Relaxed structures: Pnma YFeO3(100) on R-3c LaAlO3(11-20)

1 cell of YFeO3(100) on 1 of LaAlO3(11-20), with [001] along [1-10-1]; the film is strained by +1.7% and −0.1% in the plane and −0.5% along its normal. The learned potential PET-MAD placed the film on the substrate, for up to three pairs of terminations. DFT then relaxed up to 6 Å on each side of the interface, with the rest of the substrate held and the rest of the film rigid, and the same atoms of each slab alone.

The interface (14 Al, 16 Fe, 14 La, 90 O and 16 Y atoms), relaxed in r2SCAN+rVV10:
150
Lattice="5.3394 0 0 -0.0204 7.5582 0 0 0 53.76" pbc="T T F"
O 1.657 0.021 6.917
O 1.631 3.772 6.962
O 5.159 5.679 7.764
La 2.603 1.896 7.905
O 5.227 1.883 7.931
La 2.596 5.682 7.886
Al 0.139 3.81 8.031
Al 0.149 7.535 8.009
O 3.912 3.824 9.114
O 3.961 7.517 9.193
O 1.243 7.45 9.434
O 1.189 3.871 9.503
O 2.647 1.891 10.505
Al 2.665 0.006 10.63
La 5.32 1.877 10.633
Al 2.667 3.773 10.629
O 2.71 5.666 10.748
La 5.282 5.689 10.657
O 4.091 3.672 11.872
O 1.333 0.093 11.983
O 3.996 0.099 11.977
O 1.436 3.693 12.092
O -0.015 5.669 13.156
Al 0 0 13.307
La 2.665 1.89 13.307
Al -0.01 3.779 13.307
La 2.654 5.669 13.307
O -0.005 1.89 13.457
O 3.919 3.885 14.569
O 1.39 7.452 14.569
O 1.249 3.885 14.72
O 4.06 7.452 14.72
O 2.665 1.89 15.831
Al 2.67 0 15.982
La -0.005 1.89 15.982
Al 2.659 3.779 15.982
La -0.015 5.669 15.982
O 2.654 5.669 16.132
O 1.26 0.106 17.244
O 4.07 3.673 17.244
O 3.929 0.106 17.394
O 1.4 3.673 17.394
O -0.015 5.669 18.506
Al 0 0 18.657
La 2.665 1.89 18.657
Al -0.01 3.779 18.657
La 2.654 5.669 18.657
O -0.005 1.89 18.807
O 1.402 7.517 19.901
O 1.297 3.823 20.01
O 3.963 3.901 19.965
O 4.064 7.428 20.072
O 2.796 1.887 21.241
La -0.004 1.899 21.3
Al 2.647 3.805 21.32
La 0.002 5.665 21.342
Al 2.653 7.529 21.322
O 2.537 5.668 21.416
O 1.244 0.175 22.544
O 1.294 3.596 22.61
O 3.976 3.87 22.708
O 3.909 7.455 22.772
La 2.668 1.889 23.876
O 0.263 5.664 23.88
Al 0.03 3.804 24.001
Al 0.011 7.522 23.996
O 5.07 1.883 24.065
La 2.696 5.658 24.061
O 1.467 0.294 25.153
O 1.436 3.461 25.187
O 4.217 4.084 25.511
O 4.233 7.241 25.537
Y 0.042 1.876 26.377
O 2.073 5.66 26.544
Fe 2.606 3.808 26.736
Fe 2.602 7.512 26.731
O 3.18 1.882 26.824
Y 5.205 5.66 26.955
O 1.023 0.434 27.821
O 1.015 3.319 27.832
O 3.692 4.205 28.35
O 3.683 7.113 28.352
Y 2.541 1.88 29.087
O 0.551 5.659 29.19
Fe 5.307 3.778 29.452
Fe 5.297 7.538 29.451
O 4.706 1.878 29.652
Y 2.709 5.658 29.807
O 1.61 0.413 30.538
O 1.603 3.345 30.539
O 4.272 4.166 31.143
O 4.263 7.152 31.145
Y 0.043 1.878 31.853
O 2.044 5.658 32.006
Fe 2.627 3.769 32.223
Fe 2.617 7.547 32.224
O 3.21 1.879 32.439
Y 5.212 5.66 32.594
O 0.99 0.385 33.302
O 0.982 3.371 33.305
O 3.649 4.162 33.924
O 3.644 7.152 33.922
Y 2.553 1.881 34.632
O 0.531 5.658 34.786
Fe 5.297 3.768 35.003
Fe 5.287 7.547 35.004
O 4.724 1.878 35.219
Y 2.702 5.657 35.372
O 1.613 0.387 36.081
O 1.604 3.371 36.084
O 4.272 4.166 36.702
O 4.263 7.152 36.703
Y 0.043 1.878 37.412
O 2.044 5.658 37.565
Fe 2.627 3.769 37.782
Fe 2.617 7.547 37.782
O 3.21 1.879 37.998
Y 5.212 5.66 38.152
O 0.99 0.385 38.86
O 0.982 3.371 38.864
O 3.649 4.162 39.483
O 3.644 7.152 39.481
Y 2.553 1.881 40.19
O 0.531 5.658 40.344
Fe 5.297 3.768 40.561
Fe 5.287 7.547 40.562
O 4.724 1.878 40.778
Y 2.702 5.657 40.931
O 1.613 0.387 41.639
O 1.604 3.371 41.643
O 4.25 4.193 42.206
O 4.241 7.123 42.208
Y 0.069 1.876 42.931
O 2.103 5.659 43.225
Fe 2.681 0.019 43.326
Fe 2.671 3.74 43.326
O 3.235 1.879 43.542
Y 5.175 5.659 43.693
O 1.021 0.374 44.291
O 1.015 3.375 44.296
O 3.756 4.155 44.998
O 3.752 7.16 45.001
Y 2.639 1.886 45.846
Fe 0.131 0.124 45.966
Fe 0.125 3.638 45.967
O 0.309 5.655 45.967
O 4.779 1.882 46.322
Y 2.488 5.661 46.261
O 1.759 0.138 46.917
O 1.755 3.624 46.922

The strained slab of Pnma YFeO3(100) alone (16 Fe, 48 O and 16 Y atoms), relaxed in r2SCAN+rVV10:
80
Lattice="5.3394 0 0 -0.0204 7.5582 0 0 0 34.56" pbc="T T F"
O 4.439 3.919 6.733
O 4.43 7.401 6.732
O 2.094 5.657 7.282
Y 5.159 1.881 7.405
Fe 2.777 3.902 7.64
Fe 2.768 7.415 7.64
O 2.982 1.879 7.686
Y 5.306 5.662 7.813
O 1.06 0.391 8.655
O 1.054 3.366 8.656
O 3.654 4.178 9.329
O 3.647 7.134 9.328
Y 2.495 1.88 9.947
O 0.558 5.659 10.097
Fe 5.327 3.789 10.326
Fe 5.318 7.527 10.327
O 4.724 1.878 10.452
Y 2.712 5.656 10.739
O 1.581 0.426 11.441
O 1.573 3.333 11.441
O 4.261 4.165 12.03
O 4.252 7.151 12.031
Y 0.032 1.877 12.74
O 2.033 5.657 12.893
Fe 2.616 3.768 13.11
Fe 2.606 7.546 13.11
O 3.199 1.878 13.326
Y 5.201 5.659 13.48
O 0.979 0.384 14.188
O 0.971 3.371 14.192
O 3.638 4.162 14.811
O 3.633 7.151 14.809
Y 2.542 1.88 15.518
O 0.52 5.657 15.672
Fe 5.286 3.768 15.889
Fe 5.276 7.546 15.89
O 4.713 1.878 16.106
Y 2.691 5.657 16.259
O 1.602 0.387 16.967
O 1.593 3.37 16.971
O 4.261 4.165 17.588
O 4.252 7.151 17.59
Y 0.032 1.877 18.298
O 2.033 5.657 18.451
Fe 2.616 3.768 18.668
Fe 2.606 7.546 18.669
O 3.199 1.878 18.884
Y 5.201 5.659 19.039
O 0.979 0.384 19.747
O 0.971 3.371 19.75
O 3.638 4.162 20.369
O 3.633 7.151 20.367
Y 2.542 1.88 21.077
O 0.52 5.657 21.231
Fe 5.286 3.768 21.448
Fe 5.276 7.546 21.449
O 4.713 1.878 21.664
Y 2.691 5.657 21.817
O 1.602 0.387 22.526
O 1.593 3.37 22.529
O 4.239 4.192 23.093
O 4.23 7.123 23.094
Y 0.058 1.876 23.817
O 2.092 5.658 24.112
Fe 2.67 0.018 24.213
Fe 2.66 3.74 24.213
O 3.224 1.878 24.428
Y 5.164 5.658 24.58
O 1.01 0.373 25.177
O 1.004 3.375 25.182
O 3.745 4.155 25.885
O 3.741 7.159 25.888
Y 2.628 1.885 26.733
Fe 0.12 0.124 26.852
Fe 0.114 3.638 26.854
O 0.298 5.654 26.853
Y 2.477 5.66 27.148
O 4.768 1.881 27.209
O 1.748 0.138 27.804
O 1.744 3.623 27.808

The interface (14 Al, 16 Fe, 14 La, 90 O and 16 Y atoms), relaxed in r2SCAN+rVV10:
150
Lattice="5.3394 0 0 -0.0204 7.5582 0 0 0 53.76" pbc="T T F"
O 1.689 0.021 6.921
O 3.636 3.759 6.923
O -0.015 5.668 7.817
O -0.003 1.89 7.949
La 2.665 1.893 7.907
La 2.654 5.67 7.862
Al 5.11 3.799 8.011
Al 0.199 7.539 8.011
O 1.404 3.832 9.076
O 3.905 7.505 9.071
O 4.12 3.844 9.5
O 1.188 7.489 9.499
O 2.665 1.889 10.508
Al 2.655 0.007 10.625
La 5.334 1.892 10.63
Al 2.674 3.772 10.626
La 5.323 5.67 10.645
O 2.656 5.67 10.731
O 4.045 0.082 11.919
O 1.286 3.697 11.921
O 1.388 0.105 12.029
O 3.943 3.671 12.028
O -0.015 5.669 13.153
Al 0 0 13.304
La 2.665 1.89 13.304
Al -0.01 3.779 13.304
La 2.654 5.669 13.304
O -0.005 1.89 13.454
O 3.919 3.885 14.566
O 1.39 7.452 14.566
O 1.249 3.885 14.716
O 4.06 7.452 14.716
O 2.665 1.89 15.828
Al 2.67 0 15.978
La -0.005 1.89 15.978
Al 2.659 3.779 15.978
La -0.015 5.669 15.978
O 2.654 5.669 16.129
O 1.26 0.106 17.241
O 4.07 3.673 17.241
O 3.929 0.106 17.391
O 1.4 3.673 17.391
O -0.015 5.669 18.503
Al 0 0 18.653
La 2.665 1.89 18.653
Al -0.01 3.779 18.653
La 2.654 5.669 18.653
O -0.005 1.89 18.804
O 1.402 7.517 19.898
O 1.298 3.823 20.006
O 3.964 3.901 19.962
O 4.064 7.429 20.068
O 2.796 1.887 21.238
La -0.004 1.9 21.297
Al 2.647 3.806 21.317
La 0.002 5.666 21.339
Al 2.653 7.529 21.319
O 2.537 5.668 21.413
O 1.244 0.176 22.541
O 1.294 3.597 22.606
O 3.976 3.871 22.704
O 3.909 7.456 22.768
La 2.669 1.89 23.872
O 0.263 5.665 23.877
Al 0.03 3.805 23.998
Al 0.011 7.523 23.993
O 5.07 1.885 24.062
La 2.696 5.659 24.058
O 1.467 0.295 25.149
O 1.436 3.462 25.184
O 4.218 4.085 25.508
O 4.233 7.242 25.534
Y 0.043 1.878 26.374
O 2.074 5.662 26.541
Fe 2.607 3.81 26.732
Fe 2.603 7.513 26.727
O 3.18 1.883 26.821
Y 5.205 5.663 26.951
O 1.024 0.435 27.817
O 1.017 3.32 27.829
O 3.694 4.208 28.346
O 3.683 7.115 28.349
Y 2.542 1.881 29.083
O 0.553 5.662 29.187
Fe 5.309 3.78 29.449
Fe 5.298 7.54 29.448
O 4.707 1.88 29.648
Y 2.711 5.659 29.804
O 1.611 0.415 30.534
O 1.604 3.348 30.536
O 4.273 4.168 31.14
O 4.264 7.154 31.141
Y 0.044 1.88 31.85
O 2.045 5.66 32.003
Fe 2.629 3.771 32.22
Fe 2.618 7.549 32.22
O 3.212 1.881 32.436
Y 5.214 5.662 32.59
O 0.992 0.387 33.298
O 0.984 3.373 33.301
O 3.651 4.164 33.921
O 3.645 7.154 33.919
Y 2.554 1.883 34.628
O 0.532 5.66 34.782
Fe 5.298 3.77 34.999
Fe 5.289 7.549 35
O 4.726 1.88 35.216
Y 2.704 5.659 35.369
O 1.614 0.389 36.077
O 1.606 3.373 36.081
O 4.273 4.168 36.698
O 4.264 7.154 36.7
Y 0.044 1.88 37.408
O 2.045 5.66 37.561
Fe 2.629 3.771 37.778
Fe 2.618 7.549 37.779
O 3.212 1.881 37.994
Y 5.214 5.662 38.149
O 0.992 0.387 38.857
O 0.984 3.373 38.86
O 3.651 4.164 39.479
O 3.645 7.154 39.477
Y 2.554 1.883 40.187
O 0.532 5.66 40.341
Fe 5.298 3.77 40.558
Fe 5.289 7.549 40.559
O 4.726 1.88 40.774
Y 2.704 5.659 40.927
O 1.614 0.389 41.636
O 1.606 3.373 41.639
O 4.251 4.195 42.203
O 4.242 7.125 42.204
Y 0.071 1.878 42.927
O 2.104 5.661 43.222
Fe 2.682 0.021 43.323
Fe 2.673 3.742 43.323
O 3.236 1.881 43.538
Y 5.177 5.661 43.69
O 1.022 0.376 44.287
O 1.017 3.377 44.292
O 3.757 4.157 44.995
O 3.754 7.162 44.998
Y 2.64 1.888 45.843
Fe 0.132 0.126 45.962
Fe 0.126 3.64 45.964
O 0.311 5.657 45.963
O 4.78 1.884 46.319
Y 2.489 5.663 46.258
O 1.761 0.14 46.914
O 1.756 3.626 46.918

The interface (14 Al, 16 Fe, 14 La, 90 O and 16 Y atoms), relaxed in r2SCAN+rVV10:
150
Lattice="5.3394 0 0 -0.0204 7.5582 0 0 0 53.76" pbc="T T F"
O 3.661 0.018 6.935
O 1.663 3.761 6.932
O -0.013 5.671 7.839
La 2.662 1.891 7.9
La 2.653 5.672 7.858
O -0.005 1.888 7.963
Al 0.2 3.797 8.025
Al 5.107 7.542 8.026
O 3.891 3.825 9.035
O 1.415 7.513 9.044
O 1.177 3.83 9.535
O 4.129 7.504 9.535
O 2.667 1.89 10.519
Al 2.667 0.007 10.623
La -0.005 1.89 10.626
Al 2.662 3.771 10.621
La -0.015 5.671 10.646
O 2.654 5.668 10.714
O 1.22 0.08 11.839
O 4.11 3.7 11.836
O 3.873 0.086 12.104
O 1.455 3.691 12.104
O -0.015 5.669 13.149
Al 0 0 13.3
La 2.665 1.89 13.3
Al -0.01 3.779 13.3
La 2.654 5.669 13.3
O -0.005 1.89 13.45
O 3.919 3.885 14.562
O 1.39 7.452 14.562
O 1.249 3.885 14.712
O 4.06 7.452 14.712
O 2.665 1.89 15.824
Al 2.67 0 15.975
La -0.005 1.89 15.975
Al 2.659 3.779 15.975
La -0.015 5.669 15.975
O 2.654 5.669 16.125
O 1.26 0.106 17.237
O 4.07 3.673 17.237
O 3.929 0.106 17.387
O 1.4 3.673 17.387
O -0.015 5.669 18.499
Al 0 0 18.649
La 2.665 1.89 18.649
Al -0.01 3.779 18.649
La 2.654 5.669 18.649
O -0.005 1.89 18.8
O 1.393 7.436 19.896
O 3.957 3.817 19.954
O 1.289 3.913 20.003
O 4.06 7.521 20.065
O 2.549 1.891 21.223
Al 2.661 0.004 21.312
La 5.324 1.892 21.329
Al 2.635 3.779 21.31
La 5.319 5.662 21.299
O 2.772 5.672 21.386
O 1.206 7.468 22.54
O 1.278 3.872 22.608
O 3.955 3.617 22.696
O 3.904 0.178 22.761
La 2.633 5.669 23.88
Al 0 0.052 23.989
O 0.245 1.894 23.966
Al 0 3.737 23.992
O 5.04 5.675 23.985
La 2.659 1.901 24.055
O 1.405 7.242 25.148
O 1.387 4.12 25.185
O 4.208 0.282 25.527
O 4.171 3.508 25.498
Y -0.007 5.68 26.358
O 2.055 1.896 26.521
Fe 2.583 0.041 26.726
Fe 2.566 3.756 26.732
O 3.132 5.676 26.828
Y 5.181 1.903 26.918
O 0.97 4.239 27.817
O 0.964 7.12 27.809
O 3.659 0.445 28.341
O 3.655 3.348 28.336
Y 2.491 5.682 29.081
O 0.524 1.9 29.162
Fe 5.275 0.021 29.433
Fe 5.266 3.777 29.436
O 4.657 5.678 29.639
Y 2.679 1.898 29.794
O 1.559 4.211 30.525
O 1.55 7.149 30.524
O 4.242 0.408 31.129
O 4.232 3.393 31.13
Y -0.008 5.678 31.839
O 2.014 1.899 31.992
Fe 2.597 0.011 32.209
Fe 2.587 3.789 32.209
O 3.16 5.679 32.425
Y 5.182 1.901 32.579
O 0.94 4.185 33.287
O 0.932 7.171 33.291
O 3.619 0.404 33.91
O 3.614 3.393 33.908
Y 2.502 5.681 34.618
O 0.501 1.9 34.771
Fe 5.267 0.01 34.989
Fe 5.257 3.789 34.989
O 4.674 5.678 35.205
Y 2.672 1.899 35.358
O 1.562 4.187 36.066
O 1.554 7.171 36.07
O 4.242 0.408 36.687
O 4.232 3.393 36.689
Y -0.008 5.678 37.397
O 2.014 1.899 37.55
Fe 2.597 0.011 37.767
Fe 2.587 3.789 37.768
O 3.16 5.679 37.983
Y 5.182 1.901 38.138
O 0.94 4.185 38.846
O 0.932 7.171 38.849
O 3.619 0.404 39.468
O 3.614 3.393 39.466
Y 2.502 5.681 40.176
O 0.501 1.9 40.33
Fe 5.267 0.01 40.547
Fe 5.257 3.789 40.548
O 4.674 5.678 40.763
Y 2.672 1.899 40.916
O 1.562 4.187 41.625
O 1.554 7.171 41.629
O 4.22 0.435 42.192
O 4.211 3.365 42.193
Y 0.019 5.676 42.916
O 2.073 1.901 43.211
Fe 2.63 3.819 43.312
Fe 2.621 7.54 43.312
O 3.184 5.679 43.528
Y 5.145 1.901 43.679
O 0.97 4.174 44.277
O 0.965 7.175 44.282
O 3.726 0.397 44.984
O 3.722 3.402 44.987
Y 2.588 5.686 45.832
O 0.279 1.897 45.952
Fe 0.08 3.924 45.952
Fe 0.074 7.438 45.953
Y 2.458 1.903 46.247
O 4.729 5.682 46.308
O 1.709 3.938 46.903
O 1.704 7.424 46.907
